Relaxed structures: amorphous Hf37Si32Al31 oxynitride with 5% N

A learned potential made each cell by melting and quenching, and DFT then relaxed it at 0 K.

A cell of the glass, with its volume free (Al11Hf13N3O60Si11), relaxed in r2SCAN+rVV10:
98
Lattice="10.6555 0 0 0 10.6555 0 0 0 10.6555" pbc="T T T"
O 3.929 2.085 0.049
Hf 8.407 0.76 0.059
O 1.853 4.26 0.104
Si 8.973 6.764 0.156
O 1.445 0.88 0.577
N 7.386 6.853 0.848
Al 1.812 9.837 1.034
O 6.792 1.011 1.092
O 10.043 7.433 1.114
O 5.18 9.051 1.125
Al 2.931 1.602 1.343
O 5.749 3.424 1.344
O 0.144 3.966 1.675
Al 1.891 4.44 1.922
O 9.233 0.505 1.993
O 3.231 10.547 1.981
O 3.547 5.34 2.193
O 8.402 3.087 2.319
O 0.771 9.287 2.289
Si 4.26 9.3 2.392
Si 7.478 6.377 2.502
O 3.261 8.021 2.571
N 2.752 2.893 2.713
Si 9.569 4.055 2.742
O 8.96 5.578 2.706
O 1.359 6.167 2.672
Hf 7.486 1.407 2.881
Hf 4.936 4.025 3.017
Hf 10.332 7.52 3.048
O 6.229 5.56 3.082
Si 2.899 6.558 3.108
Al 10.412 10.468 3.072
O 8.009 7.641 3.42
O 5.085 9.506 3.713
O 5.831 2.162 3.853
O 10.361 3.812 4.135
O 9.784 9.238 4.136
O 0.427 1.019 4.21
O 7.361 10.487 4.199
Hf 2.222 1.983 4.501
O 3.225 6.205 4.633
O 3.647 0.834 4.776
O 8.141 2.227 4.829
O 10.417 6.499 4.78
O 4.804 3.947 5.143
Hf 8.084 8.79 5.141
Hf 5.473 0.091 5.186
O 1.528 8.575 5.333
Al 6.511 3.031 5.364
O 7.403 4.487 5.639
Al 10.385 4.802 5.573
Hf 9.695 1.574 5.694
O 7.099 7.075 6.08
Hf 3.47 5.005 6.231
O 2.507 2.853 6.344
O 4.112 9.24 6.263
O 1.283 5.261 6.418
O 6.593 9.529 6.373
Hf 0.482 7.339 6.528
Si 2.476 9.244 6.5
O 6.203 1.811 6.616
O 10.46 3.164 6.565
Si 7.663 5.657 6.666
O 2 0.118 6.783
O 9.035 0.175 6.802
O 9.386 5.7 6.827
O 9.43 8.383 6.771
O 4.7 6.158 7.113
Hf 5.464 7.971 7.235
Al 2.824 1.438 7.567
Al 1.168 3.685 7.662
N 2.081 8.11 7.739
O 4.419 0.972 8.098
Si 5.972 1.486 8.229
O 2.769 4.407 8.242
O 7.465 5.314 8.225
Hf 8.63 9.496 8.332
O 6.961 8.27 8.529
O 1.49 2.054 8.582
Al 9.187 5.46 8.683
O 7.204 0.545 8.794
O 0.056 4.497 8.805
O 4.522 8.194 9.106
Si 2.867 8.005 9.243
O 6.039 2.746 9.272
O 9.283 7.229 9.251
O 10.031 10.536 9.434
Al 0.496 1.199 9.749
Si 2.959 4.977 9.746
O 2.634 6.534 9.89
O 4.465 4.643 10.173
O 9.883 2.312 10.304
O 2.299 9.067 10.287
Si 5.102 3.178 10.54
Al 10.559 3.971 10.523
O 9.182 5.139 10.54
Hf 6.366 8.295 10.462
O 7.989 9.455 10.489

A cell of the glass, with its volume free (Al11Hf13N3O60Si11), relaxed in r2SCAN+rVV10:
98
Lattice="10.5481 0 0 0 10.5481 0 0 0 10.5481" pbc="T T T"
N 6.342 5.614 0.041
Al 3.016 6.155 0.023
O 8.832 4.698 0.054
O 2.223 1.394 0.285
O 6.649 3.043 0.329
Al 0.996 7.795 0.268
Si 5.393 1.925 0.496
O 0.06 6.283 0.689
Al 9.239 8.934 0.792
Al 7.873 1.222 0.994
O 2.552 7.549 1.022
O 6.2 0.717 1.157
O 4.339 2.819 1.359
O 3.935 5.669 1.434
O 5.732 8.079 1.43
O 0.417 8.954 1.609
Al 9.074 5.748 1.663
O 8.592 7.523 1.744
Hf 5.546 4.59 1.764
O 8.612 10.295 1.764
Hf 2.416 2.1 2.06
O 1.419 3.767 2.175
O 8.28 2.198 2.433
O 7.597 4.611 2.424
O 3.009 9.516 2.512
Hf 3.876 7.533 2.62
Si 1.426 9.667 2.682
Hf 7.234 8.575 2.836
N 1.013 0.766 2.979
O 10.005 5.374 3.122
O 5.944 2.878 3.308
Si 0.5 4.231 3.435
Hf 9.44 0.879 3.478
O 5.213 5.697 3.487
Si 7.564 3.324 3.589
O 5.339 8.667 3.754
O 10.233 2.867 3.927
O 7.394 6.985 3.909
N 3.318 2.161 4.204
O 2.894 7.209 4.223
O 8.561 9.631 4.174
O 1.089 9.193 4.263
O 5.567 0.557 4.505
Si 5.01 2.095 4.467
Si 6.432 5.851 4.538
O 1.305 4.473 4.825
O 7.214 4.457 4.839
O 8.101 2.204 4.874
Si 5.075 9.649 5.001
Hf 1.926 0.52 5.178
O 10.281 0.628 5.37
Al 2.648 3.475 5.442
O 3.501 9.704 5.403
Al 2.17 8.118 5.538
O 0.464 7.348 5.746
Hf 9.883 9.068 5.652
O 5.415 2.798 5.849
Hf 10.164 2.653 5.971
O 5.991 6.418 6.012
O 8.418 7.537 6.117
O 1.571 2.242 6.232
O 6.092 9.073 6.152
O 9.053 4.203 6.441
O 3.493 4.46 6.552
Hf 9.833 5.99 6.586
Si 6.827 7.687 6.572
O 1.247 9.592 6.654
Hf 7.128 2.746 6.839
O 3.018 7.583 7.064
O 8.994 1.802 7.485
O 0.896 5.192 7.482
O 6.256 1.091 7.643
O 9.447 9.295 7.623
O 3.4 0.847 7.787
Hf 2.799 5.672 7.837
O 7.007 7.609 8.174
Si 4.921 0.547 8.349
Al 0.533 9.578 8.368
O 7.186 3.918 8.462
O 9.432 6.474 8.488
Al 3.418 8.486 8.55
O 0.528 0.792 8.727
Al 8.722 8.124 8.77
O 4.897 9.481 8.776
Si 9.788 1.819 8.94
O 10.488 3.242 9.082
Al 2.302 0.794 9.225
O 2.153 9.515 9.227
O 1.585 6.933 9.334
O 4.139 6.993 9.339
Hf 0.226 5.169 9.547
O 4.721 1.471 9.693
O 2.454 4.719 9.664
O 10.255 8.714 9.841
Si 7.324 4.382 9.999
O 8.83 1.35 10.12
Hf 6.045 7.57 10.093
O 7.817 8.684 10.193

A cell of the glass, with its volume free (Al11Hf13N3O62Si12), relaxed in r2SCAN+rVV10:
101
Lattice="10.8038 0 0 0 10.8038 0 0 0 10.8038" pbc="T T T"
Hf 4.913 2.432 0.019
O 6.727 1.787 0.167
O 1.128 4.551 0.431
Si 2.833 10.433 0.377
O 5.021 7.284 0.487
Al 10.654 0.079 0.637
O 8.758 10.481 0.624
Hf 8.491 2.641 0.797
O 1.574 0.491 0.887
O 9.681 6.588 1.024
Al 7.982 6.774 1.015
Hf 4.929 5.527 1.535
O 3.827 9.811 1.494
O 10.097 1.435 1.698
O 10.626 9.347 1.692
O 4.898 3.426 1.757
O 6.972 5.571 1.813
O 7.535 8.32 1.779
Hf 0.128 5.389 1.88
Hf 5.472 8.833 1.9
Al 8.765 9.554 2.17
N 9.594 3.943 2.331
O 7.376 2.932 2.438
O 3.153 5.423 2.444
Al 7.959 4.615 3.042
Si 0.36 8.497 2.987
O 8.017 0.034 3.119
O 5.053 7.285 3.081
Al 5.779 3.009 3.205
O 0.792 6.909 3.186
Hf 10.577 2.441 3.301
O 1.288 3.797 3.352
O 9.595 8.516 3.615
Si 2.725 4.506 3.691
O 5.741 9.742 3.763
O 8.778 5.976 3.88
N 1.561 9.135 3.925
O 5.698 1.449 4.024
O 3.838 3.36 3.973
Si 6.771 0.183 4.088
O 6.448 4.404 4.096
Si 8.854 7.38 4.629
O 0.132 0.583 4.767
O 9.246 2.382 4.807
O 7.499 8.157 4.893
O 2.748 0.581 4.997
O 2.493 5.431 5.041
Hf 5.577 7.862 5.022
Si 1.464 10.421 5.019
Hf 1.823 7.515 5.308
Hf 4.102 1.992 5.466
O 7.457 0.398 5.587
Al 9.383 0.76 5.788
Si 6.364 4.608 5.771
O 5.863 6.14 5.861
O 3.639 7.898 6.006
N 9.74 7.353 6.093
Al 9.3 3.429 6.245
O 5.3 3.498 6.192
O 10.619 4.594 6.206
O 7.862 4.319 6.266
O 1.392 9.39 6.35
O 5.713 9.298 6.602
O 9.616 10.093 6.709
O 2.759 2.691 6.82
Al 6.393 0.075 7.003
O 4.87 0.949 6.987
Si 10.352 6.015 7.027
O 1.176 6.492 7.029
Hf 2.19 4.616 7.064
O 9.635 1.96 7.223
Si 9.462 8.605 7.307
Al 4.295 8.745 7.48
O 3.768 5.133 8.036
O 3.274 10.022 8.064
O 1.331 0.904 8.166
O 8.134 8.62 8.25
O 9.375 5.742 8.261
O 7.269 0.537 8.409
Hf 3.327 1.328 8.389
O 6.45 4.981 8.362
O 10.662 8.281 8.359
Hf 1.226 9.68 8.49
Al 10.539 1.476 8.65
O 1.015 4.246 8.57
O 4.977 7.665 8.661
O 4.904 2.796 8.828
Si 5.014 4.458 8.792
Al 7.954 5.331 9.172
O 10.269 10.724 9.539
Hf 7.995 10.066 9.614
O 2.579 2.7 9.923
Si 5.882 7.724 9.944
O 10.625 2.525 10.049
Si 1.172 3.515 10.009
O 7.28 6.807 10.13
O 2.118 9.31 10.235
O 3.918 0.635 10.344
O 8.29 4.173 10.427
O 4.867 4.652 10.448
O 6.287 9.244 10.428

A cell of the glass, with its volume free (Al11Hf13N3O60Si11), relaxed in r2SCAN+rVV10:
98
Lattice="10.6612 0 0 0 10.6612 0 0 0 10.6612" pbc="T T T"
Si 8.317 6.444 0.02
O 3.24 2.895 0.128
O 8.451 4.822 0.211
O 1.898 8.039 0.222
O 3.128 10.479 0.282
O 5.541 4.399 0.444
Hf 9.806 1.028 0.576
Si 1.811 9.611 0.623
O 9.008 9.578 0.577
O 5.82 1.915 0.744
O 3.781 6.266 0.671
Al 7.012 3.36 0.777
O 1.249 5.185 0.917
Al 6.623 0.227 1.302
Hf 3.905 1.31 1.284
Si 4.701 5.272 1.545
O 8.48 7.18 1.462
Si 8.565 8.724 1.922
O 8.154 1.044 1.959
O 0.225 1.345 2.186
O 1.585 9.538 2.225
O 5.18 0.077 2.358
O 3.646 4.364 2.438
O 7.142 9.349 2.383
O 7.114 3.419 2.629
O 5.696 5.876 2.632
Hf 1.57 5.71 2.762
N 2.938 1.414 3.087
Si 7.967 2.108 3.205
O 9.569 8.915 3.198
Al 0.226 2.477 3.506
O 0.032 6.614 3.536
O 1.26 3.907 3.604
O 2.905 6.867 3.579
O 9.25 2.757 3.871
Hf 1.904 10.461 3.869
Hf 3.225 3.15 3.983
Hf 5.896 9.867 4.041
O 7.128 1.175 4.216
Hf 6.139 4.719 4.222
Si 10.248 7.939 4.32
O 5.096 2.917 4.534
O 3.564 9.506 4.561
O 7.448 5.99 4.782
O 0.897 1.502 4.86
Al 4.002 7.217 4.866
O 5.618 8 4.857
O 0.909 8.726 5.025
O 4.336 5.397 5.334
O 7.565 9.526 5.326
O 5.16 0.505 5.494
Al 6.234 1.912 5.576
O 9.409 7.647 5.657
O 7.012 3.487 5.881
O 2.544 3.217 5.975
Hf 7.442 7.426 6.062
Al 3.861 10.286 6.146
Si 1.647 1.874 6.288
O 9.52 0.596 6.448
O 2.44 0.489 6.48
Al 1.324 7.781 6.537
N 3.207 7.539 6.613
Si 8.143 10.374 6.587
O 1.082 6.015 6.865
O 7.113 0.97 6.979
Hf 3.003 5.161 7.034
Al 7.701 4.025 7.359
O 7.787 5.799 7.423
O 0.653 2.112 7.517
O 5.85 7.378 7.518
O 4.618 9.621 7.599
Si 9.805 1.571 7.741
Si 4.37 7.987 7.754
N 8.037 9.336 7.923
O 8.974 2.963 8.006
O 0.439 8.198 8.054
O 4.624 5.302 8.296
O 2.817 3.684 8.437
O 5.065 1.639 8.542
Al 6.339 5.913 8.56
Al 0.297 6.38 8.58
Hf 6.147 10.64 8.571
O 6.646 4.026 8.793
O 9.587 0.622 9.03
O 10.55 4.744 9.055
O 2.065 6.073 9.216
Hf 9.658 9.153 9.215
Hf 4.692 3.391 9.322
O 3.977 7.882 9.308
O 9.556 7.091 9.723
Al 9.347 3.645 9.8
O 6.907 6.737 9.991
Hf 1.576 3.967 10.086
Si 2.944 7.04 10.205
O 0.125 2.652 10.398
O 0.566 10.217 10.449
O 6.485 10.222 10.375
O 8.317 2.424 10.619

A cell of the glass, with its volume free (Al11Hf13N3O60Si11), relaxed in r2SCAN+rVV10:
98
Lattice="10.5741 0 0 0 10.5741 0 0 0 10.5741" pbc="T T T"
O 6.604 0.17 0.295
O 9.68 4.155 0.481
Si 8.063 4.212 0.642
O 2.133 5.426 0.647
O 4.467 3.867 0.666
O 7.51 5.66 0.95
O 6.144 8.283 0.888
O 4.566 6.353 0.959
Si 9.521 9.169 0.992
Al 1.29 7.19 1.151
Hf 4.013 2.143 1.409
Si 3.631 5.041 1.401
Si 2.829 9.653 1.449
O 9.055 0.054 1.473
Si 6.021 9.815 1.462
O 0.433 8.781 1.614
O 2.855 8.031 1.733
O 4.415 10.171 1.652
O 7.739 3.086 1.797
Hf 0.619 4.112 1.78
Al 7.231 7.108 1.763
Al 8.826 1.723 1.915
O 8.72 8.021 1.861
O 10.557 2.022 2.022
O 2.394 3.066 2.1
O 0.387 6.24 2.308
O 5.411 2.016 2.68
Al 4.308 7.062 2.723
O 6.741 9.698 2.908
O 2.252 10.419 2.854
N 3.595 5.397 3.063
O 6.092 6.9 3.057
Hf 0.481 0.679 3.447
O 10.21 4.181 3.478
O 8.332 1.426 3.622
Hf 10.204 7.636 3.587
O 9.749 9.702 3.894
Al 8.083 10.289 3.883
Hf 6.695 2.851 3.981
O 4.373 8.283 4.085
O 8.306 7.289 4.328
O 1.588 7.935 4.336
O 7.363 4.599 4.511
O 0.833 2.156 4.627
Al 3.566 4.48 4.638
Hf 6.384 8.031 4.697
Si 0.358 3.69 4.83
Hf 2.925 9.504 4.863
O 4.766 3.215 4.954
O 1.77 4.532 5.066
O 10.463 6.411 5.234
O 4.158 0.323 5.406
O 7.217 9.765 5.365
O 1.121 10.426 5.526
O 6.763 1.802 5.7
Hf 8.608 5.617 5.658
Hf 1.857 6.571 5.839
N 9.795 3.866 6.045
O 3.732 5.574 6.085
O 6.522 6.889 6.278
Hf 4.771 1.812 6.507
O 2.989 8.359 6.533
Al 7.5 0.464 6.611
O 9.189 0.057 6.746
Si 0.214 0.168 6.857
O 3.283 3.012 7.168
O 8.742 7.068 7.344
O 0.432 1.698 7.433
Si 10.006 3.055 7.491
Al 4.297 4.673 7.584
O 7.694 5.005 7.61
O 1.168 6.821 7.73
O 6.213 0.596 7.823
O 5.706 3.381 7.769
Si 7.022 6.557 7.815
O 0.666 9.51 7.904
O 8.477 2.579 7.965
O 3.07 0.417 8.054
Si 7.225 3.591 8.315
O 5.415 5.939 8.329
Al 2.024 3.28 8.401
O 0.392 3.962 8.443
Hf 2.75 8.993 8.416
Hf 10.073 7.902 8.552
O 2.913 4.795 8.727
O 7.068 7.504 9.115
O 4.771 9.186 9.119
Al 1.878 6.056 9.301
Al 5.646 0.143 9.4
O 3.133 7.322 9.443
Si 2.853 0.894 9.609
O 2.063 2.26 9.822
Hf 5.163 7.314 9.85
O 7.247 3.699 9.904
O 9.349 9.02 9.985
O 4.41 1.291 10.051
O 0.547 6.997 10.087
N 2.34 10.113 10.48

A cell of the glass, with its volume free (Al10Hf13N4O59Si12), relaxed in r2SCAN+rVV10:
98
Lattice="10.4876 0 0 0 10.4876 0 0 0 10.4876" pbc="T T T"
O 2.798 0.615 0.148
O 4.96 9.718 0.241
O 1.187 2.897 0.442
O 5.122 1.903 0.524
O 4.647 5.74 0.54
Si 3.316 6.637 0.531
Hf 5.667 4.052 0.672
O 1.977 5.752 0.724
O 0.607 8.373 0.742
O 8.507 7.577 0.763
O 7.163 0.274 1.004
N 7.687 2.843 1.092
O 0.555 0.483 1.414
O 10.244 5.082 1.517
Hf 8.909 1.019 1.573
O 3.542 7.764 1.74
O 6.319 8.224 1.735
O 7.164 5.401 1.875
Al 6.083 1.495 1.991
Al 1.068 2.121 2.026
Al 4.809 9.075 2.056
Al 7.541 7.07 2.17
Hf 8.585 4.046 2.48
Hf 0.875 9.202 2.537
O 9.909 2.467 2.645
O 5.545 3.199 2.61
O 9.208 9.615 2.6
O 4.89 0.271 2.72
Si 0.667 5.568 2.827
O 1.869 4.5 3.149
O 1.184 7.109 3.074
O 7.313 1.277 3.339
O 2.634 9.452 3.418
N 2.086 1.844 3.456
O 4.441 5.616 3.462
Hf 3.331 7.175 3.782
O 9.917 5.282 3.891
N 8.146 7.465 3.972
O 4.995 8.333 4.009
Si 8.927 8.987 4.098
Hf 3.508 0.642 4.248
Si 2.293 3.318 4.256
O 7.674 4 4.289
Hf 5.509 4.256 4.338
O 10.473 9.359 4.622
O 3.865 3.089 4.731
Si 7.067 0.732 4.819
Al 6.41 7.711 4.871
O 7.76 9.757 4.941
O 6.451 5.961 5.176
Hf 8.507 5.571 5.33
O 5.54 0.539 5.448
O 1.393 3.708 5.541
O 2.693 6.452 5.457
O 2.535 0.134 5.91
O 7.897 1.605 5.882
O 6.295 8.205 6.588
Hf 0.743 10.149 6.582
O 6.066 3.384 6.693
Hf 1.859 5.236 6.686
O 8.647 3.976 6.802
N 10.294 5.887 6.795
Si 7.561 2.793 6.912
O 9.946 8.668 7.045
O 3.496 4.062 7.266
Hf 5.438 10.088 7.342
O 7.863 6.294 7.433
Si 0.064 7.323 7.607
O 1.718 7.382 7.639
O 3.975 8.82 7.597
O 5.2 5.937 7.674
Si 6.393 6.976 7.725
O 10.203 0.792 7.799
Al 5.257 4.259 8.083
Al 9.119 5.183 8.072
O 7.844 2.111 8.363
O 2.076 2.114 8.464
Si 2.703 8.43 8.465
O 1.641 9.705 8.535
O 7.095 10.154 8.49
O 4.626 0.832 8.63
Al 8.681 0.494 8.717
Si 2.831 3.508 8.656
O 1.646 4.646 8.842
O 10.052 7.049 9.169
O 6.433 7.647 9.172
O 6.706 4.153 9.367
O 4.196 3.667 9.515
O 9.536 4.318 9.538
Hf 1.074 1.018 9.71
O 3.147 7.626 9.748
Al 8.218 3.104 9.842
O 9.094 9.486 9.822
O 9.428 1.499 10.107
Si 4.352 0.693 10.228
Si 9.773 8.106 10.393
Hf 6.972 9.035 10.417
Al 0.748 4.605 10.47
